Relaxed structures from a DFT study of an O vacancy in a stack of amorphous SiO2 between Mo(110) electrodes with 1.8 more O per nm²

They can include metastable forms and reference structures, such as a clean host or a free molecule. Learned potentials proposed many of the starting structures, and made any amorphous part.

A periodic cell (Mo80O87Si42), relaxed in r2SCAN:
209
Lattice="10.3305 0 0 -0.961 10.8722 0 0.6395 -0.0669 28.3016" pbc="T T T"
Mo 0.255 2.45 0.003
Mo 8.017 3.095 0.05
Mo 5.133 6.438 0.032
Mo 7.391 8.549 0.045
Mo -0.439 10.678 0.048
Mo 8.177 0.463 0.129
Mo 2.97 1.716 0.095
Mo 5.343 3.767 0.06
Mo 2.794 4.292 0.053
Mo 7.761 5.869 0.106
Mo 2.471 7.192 0.063
Mo -0.085 7.774 0.073
Mo 2.124 9.859 0.161
Mo 9.393 1.378 2.219
Mo 6.752 2.092 2.237
Mo 4.163 2.723 2.243
Mo 1.472 3.418 2.223
Mo 9.164 4.098 2.236
Mo 6.535 4.785 2.223
Mo 3.895 5.458 2.192
Mo 8.931 6.805 2.205
Mo 6.255 7.511 2.188
Mo 3.652 8.159 2.233
Mo 1.003 8.865 2.238
Mo 8.705 9.519 2.184
Mo 6.037 10.245 2.195
Mo 3.445 10.86 2.173
Mo 1.695 0.721 2.269
Mo 1.235 6.125 2.252
Mo 8.214 0.368 4.445
Mo 5.077 6.474 4.449
Mo 7.487 8.519 4.431
Mo 4.85 9.189 4.438
Mo 5.578 1.04 4.454
Mo 2.926 1.701 4.455
Mo 0.271 2.422 4.486
Mo 7.986 3.078 4.454
Mo 5.327 3.76 4.473
Mo 2.691 4.426 4.454
Mo 0.043 5.131 4.481
Mo 7.729 5.799 4.451
Mo 2.455 7.148 4.455
Mo -0.198 7.84 4.456
Mo 2.208 9.873 4.462
Mo -0.448 10.573 4.464
Mo 4.39 0.012 6.635
Mo 6.299 7.507 6.635
Mo 1.7 0.721 6.711
Mo 9.405 1.389 6.74
Mo 6.756 2.058 6.714
Mo 4.105 2.743 6.718
Mo 1.477 3.414 6.696
Mo 9.155 4.109 6.723
Mo 6.524 4.752 6.675
Mo 3.863 5.464 6.697
Mo 1.241 6.125 6.726
Mo 8.914 6.842 6.69
Mo 3.651 8.152 6.691
Mo 1.025 8.861 6.656
Mo 8.704 9.55 6.715
Mo 6.063 10.193 6.671
Mo 5.603 0.983 8.77
Mo 2.991 1.619 8.796
Mo 0.005 5.075 8.831
Mo 7.734 5.905 8.8
Mo 5.155 6.445 8.765
Mo 4.857 9.245 8.779
Mo 2.205 9.893 8.781
Mo 8.257 0.447 8.87
Mo 7.869 3.067 8.924
Mo -0.221 7.868 8.88
Mo -0.397 10.391 8.916
Mo 0.206 2.53 8.956
Mo 5.252 3.905 8.983
Mo 2.618 4.336 8.996
Mo 2.503 7.258 8.952
Mo 7.378 8.556 8.97
O 1.886 2.687 10.061
O 9.414 6.243 10.348
O 9.833 0.694 10.409
O 4.115 6.947 10.54
O 6.55 3.31 10.622
Si 1.21 8.708 10.846
O 7.103 8.34 10.886
Si 4.253 5.343 10.96
O 2.661 5.008 11.371
O 1.764 9.891 11.841
Si 9.884 6.426 11.949
O 0.728 7.578 11.95
Si 9.756 0.57 12.051
Si 6.616 4.044 12.071
O 5.347 5.06 12.195
O 8.251 4.465 12.312
Si 7.634 8.514 12.391
Si 1.508 4.839 12.544
O 8.347 9.972 12.495
O 8.852 1.788 12.616
O 0.851 0.773 12.724
O 8.637 7.241 12.708
O 1.582 3.247 12.941
O 4.065 10.008 13.003
Si 2.47 10.247 13.243
O 6.755 3.041 13.378
Si 8.403 3.149 13.357
O 6.394 8.65 13.445
Si 1.711 1.774 13.625
O 3.121 0.943 13.67
O 2.142 5.604 13.821
Si 5.142 9.441 14.086
O 1.996 9.226 14.438
O 9.296 3.481 14.659
O 5.539 10.777 14.927
O 1.103 1.986 15.131
O 4.374 8.393 15.054
O 5.335 2.387 15.434
Si 2.328 5.383 15.405
Si 2.843 8.414 15.582
O 3.727 4.588 15.673
Si 0.157 3.161 15.764
Si 6.249 1.127 15.933
O 1.069 4.5 15.984
O 2.345 6.91 15.959
O 7.725 1.636 16.341
Si 4.865 3.654 16.338
O 6.225 4.474 16.766
O 2.756 9.282 16.942
O 9.841 2.675 17.189
O 5.532 0.665 17.313
O 5.197 6.809 17.313
Si 8.685 1.59 17.634
O 4.238 3.018 17.695
O 0.317 9.849 17.692
O 9.31 0.118 17.841
Si 6.357 5.715 17.799
O 7.913 6.163 18.021
Si 1.87 10.021 18.052
O 3.13 0.727 18.241
Si 4.519 1.532 18.256
Si 9.352 10.023 18.636
Si 4.426 6.657 18.771
O 8.706 8.55 18.809
O 2.864 6.198 18.862
O 7.828 1.83 19.016
O 0.151 6.562 19.07
Si 8.888 6.966 19.082
O 5.542 5.515 19.241
O 4.65 8.058 19.505
O 2.175 9.355 19.471
O 5.242 1.634 19.699
Si 1.561 6.257 19.868
Si 6.752 1.16 20.061
O 5.789 10.402 20.067
O 9.771 10.679 20.071
O 8.31 6.671 20.558
O 1.397 4.862 20.678
Si 5.153 9.04 20.67
O 1.928 7.351 21.01
Si 2.28 8.932 21.011
O 6.332 8.302 21.486
O 3.786 9.281 21.545
O 7.07 1.645 21.562
Si -0.234 10.503 21.658
Si 7.328 7.047 21.766
O 1.139 9.674 21.867
Si 1.266 4.328 22.196
O 6.464 5.768 22.18
O 10.265 3.397 22.325
O 8.782 9.764 22.256
O 0.971 1.002 22.475
O 2.516 3.345 22.613
Si 7.388 1.543 23.127
O 8.198 7.422 23.081
Si 10.334 2.049 23.244
O 4.885 4.17 23.252
O 1.237 5.558 23.261
O 8.948 1.226 23.371
Si 5.755 5.476 23.587
Si 8.36 8.942 23.579
O 7.225 2.992 23.785
Si 3.556 3.501 23.843
O 6.457 0.474 23.909
O 4.82 6.687 24.07
O 7.024 9.348 24.4
O 9.642 9.056 24.567
O 3.983 2.221 24.741
O 0.455 2.534 24.73
O 4.327 9.099 24.729
O 6.817 5.245 24.814
Si 1.756 5.626 24.817
O 2.94 4.532 24.921
Si 5.637 10.061 24.893
O 2.432 7.112 25.062
Si 7.231 3.734 25.199
Si 4.017 7.561 25.159
O 0.467 5.061 25.693
O 8.645 3.565 25.985
O 6.055 3.096 26.14
Si 10.364 3.442 26.056
Si 9.762 8.985 26.145
Si 4.503 2.358 26.314
O 5.707 10.437 26.476
O 4.595 7.404 26.708
O 9.278 7.564 26.822
O 0.906 9.27 26.777
O 8.815 10.077 26.943
O 2.471 5.552 27.235
Mo 5.509 9.085 28.15
Mo 6.165 0.857 28.235
Mo 0.776 5.073 28.287

A periodic cell (Mo80O87Si42), relaxed in r2SCAN:
209
Lattice="10.3305 0 0 -0.961 10.8722 0 0.6395 -0.0669 28.3016" pbc="T T T"
Mo 0.25 2.476 0.028
Mo 2.785 4.27 0.04
Mo 5.089 6.404 0.03
Mo -0.252 7.735 0.029
Mo 8.197 0.412 0.08
Mo 2.972 1.694 0.108
Mo 8.01 3.067 0.055
Mo 5.308 3.762 0.053
Mo 2.434 7.172 0.07
Mo 7.341 8.502 0.117
Mo 2.093 9.809 0.1
Mo -0.43 10.712 0.068
Mo 7.717 5.786 0.168
Mo 9.382 1.361 2.224
Mo 6.747 2.063 2.221
Mo 4.156 2.711 2.244
Mo 1.463 3.413 2.23
Mo 6.521 4.768 2.225
Mo 3.878 5.448 2.194
Mo 1.215 6.124 2.247
Mo 8.927 6.791 2.225
Mo 6.233 7.499 2.197
Mo 3.637 8.149 2.225
Mo 0.986 8.862 2.205
Mo 8.691 9.51 2.19
Mo 6.023 10.239 2.201
Mo 3.438 10.843 2.169
Mo 1.698 0.714 2.279
Mo 9.158 4.077 2.255
Mo 8.202 0.353 4.444
Mo 2.437 7.14 4.448
Mo 7.477 8.506 4.434
Mo 4.841 9.171 4.431
Mo 5.565 1.021 4.451
Mo 2.911 1.686 4.456
Mo 0.258 2.408 4.488
Mo 7.969 3.06 4.459
Mo 5.315 3.736 4.476
Mo 2.674 4.414 4.457
Mo 0.033 5.115 4.49
Mo 7.714 5.781 4.459
Mo 5.063 6.455 4.452
Mo -0.209 7.823 4.455
Mo 2.194 9.859 4.456
Mo -0.46 10.553 4.457
Mo 4.384 0 6.631
Mo 6.289 7.495 6.635
Mo 1.693 0.709 6.71
Mo 9.399 1.371 6.74
Mo 6.748 2.042 6.718
Mo 4.098 2.731 6.715
Mo 1.469 3.399 6.697
Mo 9.145 4.094 6.726
Mo 6.515 4.74 6.678
Mo 3.851 5.453 6.694
Mo 1.231 6.112 6.731
Mo 8.905 6.83 6.693
Mo 3.64 8.14 6.689
Mo 1.015 8.851 6.653
Mo 8.696 9.537 6.713
Mo 6.051 10.179 6.668
Mo 5.591 0.969 8.768
Mo 2.98 1.603 8.796
Mo -0.003 5.058 8.832
Mo 7.722 5.893 8.802
Mo 5.148 6.435 8.764
Mo 4.847 9.233 8.778
Mo 2.191 9.876 8.778
Mo 8.25 0.426 8.874
Mo 7.857 3.055 8.921
Mo 2.497 7.249 8.949
Mo -0.232 7.855 8.881
Mo -0.404 10.375 8.921
Mo 0.195 2.514 8.958
Mo 5.242 3.891 8.981
Mo 2.61 4.32 8.998
Mo 7.367 8.547 8.97
O 1.877 2.672 10.062
O 9.407 6.232 10.345
O 9.834 0.692 10.41
O 4.105 6.938 10.537
O 6.544 3.305 10.621
Si 1.201 8.718 10.846
O 7.099 8.319 10.885
Si 4.245 5.335 10.959
O 2.654 4.996 11.371
Si 9.886 6.418 11.945
O 0.737 7.561 11.931
O 1.746 9.882 11.866
Si 9.75 0.57 12.052
Si 6.612 4.044 12.068
O 5.341 5.055 12.192
O 8.247 4.471 12.308
Si 7.63 8.506 12.388
Si 1.505 4.829 12.548
O 8.324 9.974 12.485
O 8.856 1.8 12.604
O 0.838 0.758 12.743
O 8.647 7.244 12.706
O 1.574 3.234 12.938
O 4.056 9.993 13.006
Si 2.464 10.239 13.259
O 6.755 3.042 13.374
Si 8.403 3.154 13.354
O 6.39 8.635 13.442
Si 1.704 1.766 13.633
O 3.114 0.936 13.681
O 2.149 5.588 13.823
Si 5.141 9.431 14.083
O 2 9.224 14.464
O 9.294 3.483 14.659
O 5.541 10.773 14.914
O 1.096 1.984 15.138
O 4.381 8.384 15.059
O 5.357 2.39 15.438
Si 2.335 5.373 15.408
Si 2.853 8.404 15.597
O 3.734 4.58 15.679
Si 0.153 3.163 15.768
Si 6.26 1.118 15.928
O 1.072 4.497 15.987
O 2.351 6.899 15.961
O 7.741 1.611 16.336
Si 4.887 3.658 16.339
O 6.239 4.497 16.755
O 2.779 9.253 16.969
O 9.833 2.684 17.194
O 5.541 0.652 17.304
O 5.201 6.825 17.349
Si 8.696 1.577 17.634
O 4.28 3.023 17.705
O 0.35 9.782 17.743
O 9.362 0.122 17.828
Si 6.357 5.718 17.813
O 7.907 6.173 18.055
Si 1.902 10.025 18.064
O 3.118 0.749 18.164
Si 4.525 1.523 18.241
Si 9.372 10.02 18.654
Si 4.43 6.643 18.803
O 8.69 8.566 18.846
O 2.861 6.206 18.871
O 7.825 1.79 19.012
O 0.146 6.577 19.063
Si 8.883 6.981 19.11
O 5.534 5.478 19.244
O 2.287 9.463 19.508
O 4.672 8.011 19.586
O 5.234 1.584 19.694
Si 1.552 6.281 19.867
Si 6.748 1.129 20.065
O 5.8 10.372 20.1
O 9.797 10.704 20.072
O 8.336 6.685 20.596
O 1.386 4.896 20.69
Si 5.174 9.016 20.731
O 1.904 7.401 20.983
Si 2.308 8.969 21.03
O 7.063 1.643 21.558
O 6.359 8.299 21.558
O 3.81 9.26 21.61
Si -0.216 10.533 21.66
Si 7.382 7.063 21.829
O 1.163 9.717 21.877
Si 1.261 4.362 22.207
O 6.541 5.769 22.247
O 8.795 9.789 22.239
O 10.26 3.431 22.348
O 0.979 1.037 22.473
O 2.509 3.374 22.614
Si 7.393 1.545 23.122
O 8.272 7.456 23.126
O 4.882 4.184 23.244
Si 10.341 2.074 23.252
O 1.245 5.595 23.267
O 8.956 1.251 23.367
Si 5.768 5.468 23.616
Si 8.432 8.989 23.598
O 7.205 2.989 23.789
Si 3.551 3.523 23.842
O 6.482 0.461 23.907
O 4.832 6.686 24.077
O 7.1 9.379 24.443
O 9.754 9.185 24.523
O 3.971 2.237 24.738
O 0.467 2.544 24.742
O 4.381 9.095 24.747
Si 1.754 5.648 24.827
O 2.938 4.551 24.925
O 6.785 5.212 24.876
Si 5.687 10.064 24.908
O 2.445 7.129 25.075
Si 7.221 3.698 25.22
Si 4.037 7.563 25.168
O 0.453 5.075 25.682
O 8.644 3.536 25.988
Si 10.363 3.456 26.06
Si 9.852 9.236 26.113
O 6.068 3.013 26.16
Si 4.478 2.349 26.315
O 5.731 10.454 26.489
O 4.602 7.389 26.718
O 9.247 7.862 26.768
O 1.007 9.34 26.823
O 9.084 10.521 26.762
O 2.438 5.545 27.239
Mo 6.17 0.835 28.244
Mo 5.487 9.065 28.156
Mo 0.741 5.101 28.295

A periodic cell (Mo80O87Si42), relaxed in r2SCAN:
209
Lattice="10.3305 0 0 -0.961 10.8722 0 0.6395 -0.0669 28.3016" pbc="T T T"
Mo 0.255 2.449 0.003
Mo 5.132 6.438 0.035
Mo 7.391 8.55 0.047
Mo -0.436 10.679 0.049
Mo 8.177 0.462 0.13
Mo 2.97 1.716 0.097
Mo 8.016 3.097 0.052
Mo 5.34 3.768 0.059
Mo 2.793 4.291 0.055
Mo 7.758 5.869 0.109
Mo 2.469 7.192 0.064
Mo -0.084 7.774 0.077
Mo 2.123 9.861 0.162
Mo 9.393 1.378 2.22
Mo 6.751 2.092 2.238
Mo 4.162 2.723 2.245
Mo 1.471 3.418 2.224
Mo 9.163 4.098 2.237
Mo 6.534 4.783 2.226
Mo 3.895 5.459 2.193
Mo 8.93 6.804 2.206
Mo 6.255 7.511 2.19
Mo 3.652 8.161 2.232
Mo 1.003 8.865 2.24
Mo 8.704 9.519 2.185
Mo 6.038 10.245 2.196
Mo 3.444 10.86 2.174
Mo 1.695 0.721 2.272
Mo 1.235 6.126 2.253
Mo 8.213 0.368 4.446
Mo 5.077 6.475 4.45
Mo 7.488 8.52 4.433
Mo 4.85 9.19 4.439
Mo 5.578 1.041 4.456
Mo 2.926 1.702 4.456
Mo 0.27 2.422 4.487
Mo 7.986 3.077 4.455
Mo 5.327 3.761 4.475
Mo 2.69 4.427 4.455
Mo 0.043 5.132 4.482
Mo 7.729 5.799 4.452
Mo 2.455 7.149 4.456
Mo -0.198 7.84 4.457
Mo 2.208 9.873 4.464
Mo -0.448 10.573 4.466
Mo 4.39 0.013 6.637
Mo 6.299 7.508 6.636
Mo 1.7 0.722 6.713
Mo 9.404 1.389 6.741
Mo 6.755 2.058 6.715
Mo 4.105 2.744 6.72
Mo 1.477 3.414 6.696
Mo 9.154 4.109 6.723
Mo 6.524 4.752 6.676
Mo 3.862 5.465 6.699
Mo 1.241 6.126 6.727
Mo 8.913 6.842 6.69
Mo 3.651 8.154 6.692
Mo 1.025 8.861 6.658
Mo 8.704 9.55 6.716
Mo 6.062 10.193 6.672
Mo 5.603 0.985 8.772
Mo 2.991 1.621 8.798
Mo 0.005 5.075 8.831
Mo 7.733 5.905 8.8
Mo 5.155 6.446 8.766
Mo 4.858 9.248 8.782
Mo 2.205 9.892 8.782
Mo 8.257 0.449 8.871
Mo 7.871 3.069 8.926
Mo -0.224 7.869 8.882
Mo -0.397 10.393 8.917
Mo 0.206 2.531 8.956
Mo 5.253 3.906 8.984
Mo 2.619 4.337 8.997
Mo 2.505 7.259 8.953
Mo 7.378 8.558 8.969
O 1.887 2.689 10.062
O 9.411 6.243 10.347
O 9.835 0.698 10.411
O 4.115 6.948 10.54
O 6.554 3.315 10.623
Si 1.208 8.71 10.846
O 7.102 8.336 10.885
Si 4.254 5.345 10.963
O 2.663 5.009 11.376
Si 9.886 6.422 11.947
O 0.734 7.568 11.943
O 1.756 9.887 11.851
Si 9.753 0.573 12.052
Si 6.618 4.05 12.072
O 5.349 5.064 12.197
O 8.254 4.471 12.315
Si 7.634 8.512 12.389
Si 1.508 4.836 12.545
O 8.343 9.973 12.491
O 8.851 1.793 12.615
O 0.845 0.773 12.732
O 8.643 7.244 12.706
O 1.589 3.244 12.945
O 4.06 10 13.004
Si 2.467 10.242 13.25
O 6.757 3.047 13.379
Si 8.405 3.152 13.359
O 6.395 8.646 13.445
Si 1.71 1.772 13.631
O 3.118 0.937 13.678
O 2.132 5.604 13.824
Si 5.141 9.436 14.084
O 1.996 9.222 14.448
O 9.295 3.48 14.663
O 5.539 10.774 14.923
O 1.102 1.986 15.137
O 4.375 8.389 15.056
O 5.342 2.384 15.432
Si 2.327 5.379 15.406
Si 2.846 8.41 15.589
O 3.727 4.584 15.667
Si 0.156 3.162 15.77
Si 6.252 1.122 15.931
O 1.069 4.499 15.99
O 2.348 6.905 15.964
O 7.731 1.622 16.34
Si 4.872 3.655 16.33
O 6.23 4.482 16.75
O 2.763 9.271 16.953
O 9.836 2.676 17.194
O 5.532 0.661 17.311
O 5.192 6.811 17.316
Si 8.687 1.583 17.637
O 4.255 3.024 17.693
O 0.327 9.818 17.717
O 9.328 0.118 17.845
Si 6.355 5.716 17.793
O 7.91 6.167 18.018
Si 1.88 10.027 18.056
O 3.118 0.742 18.2
Si 4.516 1.532 18.246
Si 9.357 10.017 18.649
Si 4.424 6.647 18.774
O 8.698 8.55 18.827
O 2.861 6.191 18.859
O 7.821 1.815 19.014
O 0.147 6.559 19.058
Si 8.884 6.964 19.084
O 5.541 5.502 19.233
O 4.648 8.04 19.522
O 2.222 9.413 19.489
O 5.231 1.617 19.695
Si 1.555 6.259 19.861
Si 6.742 1.148 20.06
O 5.783 10.39 20.071
O 9.778 10.678 20.08
O 8.315 6.654 20.559
O 1.391 4.872 20.683
Si 5.156 9.028 20.68
O 1.915 7.369 20.987
Si 2.291 8.944 21.017
O 6.346 8.296 21.486
O 7.061 1.639 21.56
O 3.797 9.263 21.569
Si -0.226 10.504 21.667
Si 7.337 7.04 21.769
O 1.15 9.682 21.878
Si 1.262 4.335 22.199
O 6.467 5.766 22.185
O 10.262 3.401 22.327
O 8.79 9.762 22.262
O 0.972 1.007 22.48
O 2.512 3.351 22.614
Si 7.385 1.542 23.125
O 8.207 7.417 23.083
Si 10.332 2.052 23.244
O 4.882 4.171 23.253
O 1.234 5.564 23.265
O 8.947 1.228 23.366
Si 5.753 5.475 23.59
Si 8.364 8.938 23.582
O 7.222 2.991 23.784
Si 3.553 3.504 23.844
O 6.458 0.473 23.911
O 4.819 6.689 24.072
O 7.026 9.344 24.399
O 9.644 9.054 24.571
O 3.98 2.223 24.742
O 0.452 2.536 24.731
O 4.329 9.099 24.734
O 6.813 5.242 24.819
Si 1.754 5.629 24.821
O 2.938 4.535 24.922
Si 5.64 10.06 24.895
O 2.431 7.114 25.064
Si 7.23 3.731 25.199
Si 4.017 7.562 25.162
O 0.466 5.063 25.697
O 8.644 3.565 25.985
O 6.057 3.088 26.141
Si 10.362 3.444 26.058
Si 9.763 8.984 26.149
Si 4.502 2.357 26.314
O 5.712 10.438 26.477
O 4.594 7.402 26.711
O 9.276 7.564 26.825
O 0.908 9.266 26.78
O 8.818 10.078 26.945
O 2.472 5.552 27.235
Mo 5.513 9.084 28.149
Mo 6.165 0.857 28.238
Mo 0.777 5.074 28.288

A periodic cell (Mo80O87Si42), relaxed in HSE06:
209
Lattice="10.3305 0 0 -0.961 10.8722 0 0.6395 -0.0669 28.3016" pbc="T T T"
Mo 0.245 2.446 0.039
Mo 0.151 5.137 0.012
Mo 2.981 1.747 0.136
Mo 8.026 3.101 0.086
Mo 5.347 3.769 0.106
Mo 2.783 4.304 0.116
Mo 7.774 5.879 0.14
Mo 5.127 6.448 0.09
Mo 2.465 7.179 0.101
Mo -0.062 7.791 0.126
Mo 7.377 8.56 0.091
Mo -0.429 10.65 0.079
Mo 8.18 0.442 0.17
Mo 2.124 9.869 0.234
Mo 9.393 1.374 2.221
Mo 1.468 3.418 2.236
Mo 9.161 4.091 2.248
Mo 6.539 4.779 2.24
Mo 3.897 5.459 2.205
Mo 8.925 6.794 2.218
Mo 6.252 7.504 2.207
Mo 8.702 9.52 2.204
Mo 6.045 10.247 2.224
Mo 3.448 10.852 2.178
Mo 1.685 0.72 2.284
Mo 6.751 2.087 2.251
Mo 4.17 2.721 2.264
Mo 1.236 6.119 2.269
Mo 3.648 8.157 2.251
Mo 0.999 8.86 2.254
Mo 8.212 0.364 4.443
Mo 2.927 1.698 4.447
Mo 7.993 3.076 4.448
Mo 7.73 5.795 4.449
Mo 2.455 7.148 4.449
Mo 7.489 8.519 4.438
Mo 4.847 9.19 4.434
Mo 5.585 1.042 4.461
Mo 0.266 2.425 4.484
Mo 5.327 3.762 4.461
Mo 2.692 4.426 4.45
Mo 0.042 5.134 4.477
Mo 5.077 6.478 4.455
Mo -0.198 7.839 4.458
Mo 2.208 9.876 4.467
Mo -0.449 10.574 4.458
Mo 4.386 0.013 6.617
Mo 6.288 7.498 6.599
Mo 1.023 8.864 6.632
Mo 1.698 0.721 6.689
Mo 9.411 1.396 6.718
Mo 6.743 2.055 6.688
Mo 4.097 2.74 6.697
Mo 1.479 3.415 6.675
Mo 9.148 4.111 6.706
Mo 6.531 4.748 6.664
Mo 3.86 5.464 6.664
Mo 1.241 6.123 6.706
Mo 8.907 6.842 6.674
Mo 3.652 8.159 6.676
Mo 8.699 9.546 6.712
Mo 6.073 10.184 6.679
Mo 5.578 0.966 8.712
Mo 2.978 1.623 8.748
Mo 7.727 5.958 8.742
Mo 5.138 6.442 8.721
Mo 4.845 9.234 8.726
Mo 2.18 9.885 8.73
Mo 8.243 0.527 8.836
Mo 0 5.083 8.788
Mo -0.212 7.881 8.843
Mo 0.224 2.57 8.884
Mo 7.883 2.984 8.908
Mo 5.236 3.925 8.941
Mo 2.512 7.266 8.897
Mo -0.388 10.379 8.882
Mo 2.65 4.339 8.952
Mo 7.379 8.492 8.962
O 1.883 2.711 9.99
O 9.411 6.246 10.29
O 9.779 0.593 10.383
O 6.594 3.394 10.545
O 4.108 6.945 10.485
Si 1.228 8.719 10.814
Si 4.254 5.348 10.917
O 7.152 8.481 10.859
O 2.668 5.006 11.336
O 1.772 9.866 11.847
Si 9.879 6.432 11.893
O 0.718 7.578 11.889
Si 9.748 0.562 12.024
Si 6.633 4.079 12.017
O 5.357 5.08 12.145
O 8.261 4.49 12.294
Si 7.644 8.547 12.389
Si 1.512 4.845 12.505
O 0.864 0.802 12.632
O 8.866 1.808 12.565
O 8.629 7.251 12.649
O 8.356 9.994 12.578
O 1.588 3.257 12.914
O 4.058 10.016 13.015
Si 2.463 10.241 13.246
O 6.753 3.045 13.296
Si 8.399 3.155 13.315
O 6.378 8.64 13.416
Si 1.698 1.777 13.581
O 3.097 0.935 13.66
O 2.132 5.605 13.788
Si 5.143 9.444 14.081
O 2 9.228 14.451
O 9.262 3.467 14.642
O 5.565 10.778 14.91
O 1.06 1.971 15.076
O 4.377 8.409 15.063
O 5.394 2.4 15.415
Si 2.327 5.366 15.366
O 3.727 4.569 15.627
Si 2.844 8.405 15.585
Si 0.137 3.148 15.732
Si 6.27 1.118 15.925
O 1.067 4.478 15.936
O 2.356 6.889 15.929
Si 4.879 3.66 16.304
O 7.741 1.594 16.371
O 6.215 4.506 16.746
O 2.736 9.237 16.964
O 9.842 2.666 17.171
O 5.515 0.654 17.279
O 5.191 6.83 17.338
Si 8.702 1.58 17.659
O 4.247 3.016 17.651
Si 6.346 5.726 17.799
O 0.327 9.808 17.763
O 9.348 0.124 17.893
O 7.901 6.168 18.032
Si 1.884 10.023 18.068
O 3.118 0.74 18.178
Si 4.513 1.532 18.216
Si 9.361 10.008 18.693
Si 4.422 6.658 18.793
O 2.858 6.212 18.886
O 8.703 8.54 18.853
O 7.834 1.823 19.037
O 0.137 6.536 19.095
Si 8.877 6.953 19.104
O 5.529 5.501 19.233
O 4.66 8.044 19.545
O 2.25 9.45 19.511
O 5.234 1.637 19.657
Si 1.555 6.268 19.89
Si 6.731 1.17 20.069
O 5.77 10.414 20.087
O 9.771 10.655 20.13
O 8.29 6.642 20.572
O 1.43 4.892 20.73
Si 5.161 9.044 20.692
O 1.895 7.4 20.995
Si 2.303 8.965 21.032
O 6.364 8.328 21.49
O 6.996 1.664 21.579
O 3.809 9.261 21.588
Si -0.21 10.508 21.713
Si 7.319 7.049 21.777
O 1.18 9.71 21.906
Si 1.296 4.345 22.242
O 6.418 5.8 22.199
O 10.293 3.42 22.348
O 8.834 9.754 22.338
O 0.981 1.019 22.51
O 2.539 3.355 22.655
Si 7.368 1.54 23.134
O 8.193 7.406 23.09
O 8.938 1.247 23.303
Si 10.327 2.066 23.253
O 4.9 4.176 23.308
O 1.266 5.56 23.32
Si 5.768 5.482 23.627
Si 8.366 8.909 23.624
O 6.477 0.446 23.926
O 7.209 2.956 23.854
Si 3.575 3.497 23.889
O 4.844 6.673 24.165
O 7.035 9.331 24.439
O 9.624 8.964 24.64
O 4.003 2.213 24.779
O 0.403 2.53 24.756
O 6.871 5.247 24.811
O 4.341 9.088 24.775
Si 1.774 5.61 24.881
Si 5.65 10.051 24.93
O 2.948 4.509 24.975
O 2.452 7.095 25.124
Si 7.228 3.737 25.243
Si 4.028 7.561 25.224
O 0.477 5.047 25.745
O 8.633 3.565 26.044
Si 10.353 3.429 26.098
O 6.022 3.17 26.188
Si 9.736 8.927 26.213
Si 4.512 2.349 26.354
O 5.717 10.431 26.512
O 4.591 7.436 26.786
O 0.881 9.215 26.822
O 9.246 7.522 26.922
O 8.816 10.042 27.007
O 2.473 5.542 27.277
Mo 5.548 9.085 28.174
Mo 6.16 0.845 28.289
